Relaxed crystal structures

BiIrSe (P213), relaxed in r2SCAN:
{"group": "P2_13", "cell": {"a": 6.344}, "sites": [["Bi", "4a", 0.3702, 0.3702, 0.3702], ["Ir", "4a", 0.0134, 0.0134, 0.0134], ["Se", "4a", 0.6208, 0.6208, 0.6208]]}

RuTeSe (P213), relaxed in r2SCAN:
{"group": "P2_13", "cell": {"a": 6.211}, "sites": [["Ru", "4a", 0.0056, 0.0056, 0.0056], ["Te", "4a", 0.3759, 0.3759, 0.3759], ["Se", "4a", 0.6217, 0.6217, 0.6217]]}

RuTeSe (P213), relaxed in HSEsol:
{"group": "P2_13", "cell": {"a": 6.12}, "sites": [["Ru", "4a", 0.007, 0.007, 0.007], ["Te", "4a", 0.3766, 0.3766, 0.3766], ["Se", "4a", 0.6207, 0.6207, 0.6207]]}

RuSeS (P213), relaxed in r2SCAN:
{"group": "P2_13", "cell": {"a": 5.803}, "sites": [["Ru", "4a", 0.0079, 0.0079, 0.0079], ["Se", "4a", 0.3821, 0.3821, 0.3821], ["S", "4a", 0.6151, 0.6151, 0.6151]]}

RuTe2 (Pa-3), relaxed in r2SCAN:
{"group": "Pa-3", "cell": {"a": 6.438}, "sites": [["Ru", "4a", 0, 0, 0], ["Te", "8c", 0.3733, 0.3733, 0.3733]]}

RuSe2 (Pa-3), relaxed in r2SCAN:
{"group": "Pa-3", "cell": {"a": 5.969}, "sites": [["Ru", "4a", 0, 0, 0], ["Se", "8c", 0.3803, 0.3803, 0.3803]]}

PbPtSe (P213), relaxed in r2SCAN:
{"group": "P2_13", "cell": {"a": 6.434}, "sites": [["Pb", "4a", 0.3694, 0.3694, 0.3694], ["Pt", "4a", 0.0142, 0.0142, 0.0142], ["Se", "4a", 0.6233, 0.6233, 0.6233]]}
